Relaxed crystal structures

La3S4 (I-43d), relaxed in r2SCAN+rVV10:
{"group": "I-43d", "cell": {"a": 8.718}, "sites": [["La", "12a", 0.375, 0, 0.25], ["S", "16c", 0.075, 0.075, 0.075]]}

LiLa3S4 (Pm-3m), relaxed in r2SCAN+rVV10:
{"group": "Pm-3m", "cell": {"a": 5.806}, "sites": [["Li", "1a", 0, 0, 0], ["La", "3c", 0, 0.5, 0.5], ["S", "1b", 0.5, 0.5, 0.5], ["S", "3d", 0.5, 0, 0]]}

La3MgS4 (Pm-3m), relaxed in r2SCAN+rVV10:
{"group": "Pm-3m", "cell": {"a": 5.801}, "sites": [["Mg", "1a", 0, 0, 0], ["La", "3c", 0, 0.5, 0.5], ["S", "1b", 0.5, 0.5, 0.5], ["S", "3d", 0.5, 0, 0]]}

LaTh3 (Pm-3m), relaxed in r2SCAN+rVV10:
{"group": "Pm-3m", "cell": {"a": 5.033}, "sites": [["La", "1a", 0, 0, 0], ["Th", "3c", 0, 0.5, 0.5]]}

Th (Fm-3m), relaxed in r2SCAN+rVV10:
{"group": "Fm-3m", "cell": {"a": 5.004}, "sites": [["Th", "4a", 0, 0, 0]]}

La3Te2S2 (I213), relaxed in r2SCAN+rVV10:
{"group": "I2_13", "cell": {"a": 9.209}, "sites": [["La", "12b", 0.356, 0, 0.25], ["S", "8a", 0.0741, 0.0741, 0.0741], ["Te", "8a", 0.3326, 0.3326, 0.3326]]}

La3Th5 (Im-3m), relaxed in r2SCAN+rVV10:
{"group": "Im-3m", "cell": {"a": 10.115}, "sites": [["La", "12e", 0.2579, 0, 0], ["Th", "12d", 0.25, 0, 0.5], ["Th", "8c", 0.25, 0.25, 0.25]]}

NaLa3S4 (Pm-3m), relaxed in r2SCAN+rVV10:
{"group": "Pm-3m", "cell": {"a": 5.837}, "sites": [["Na", "1a", 0, 0, 0], ["La", "3c", 0, 0.5, 0.5], ["S", "1b", 0.5, 0.5, 0.5], ["S", "3d", 0.5, 0, 0]]}
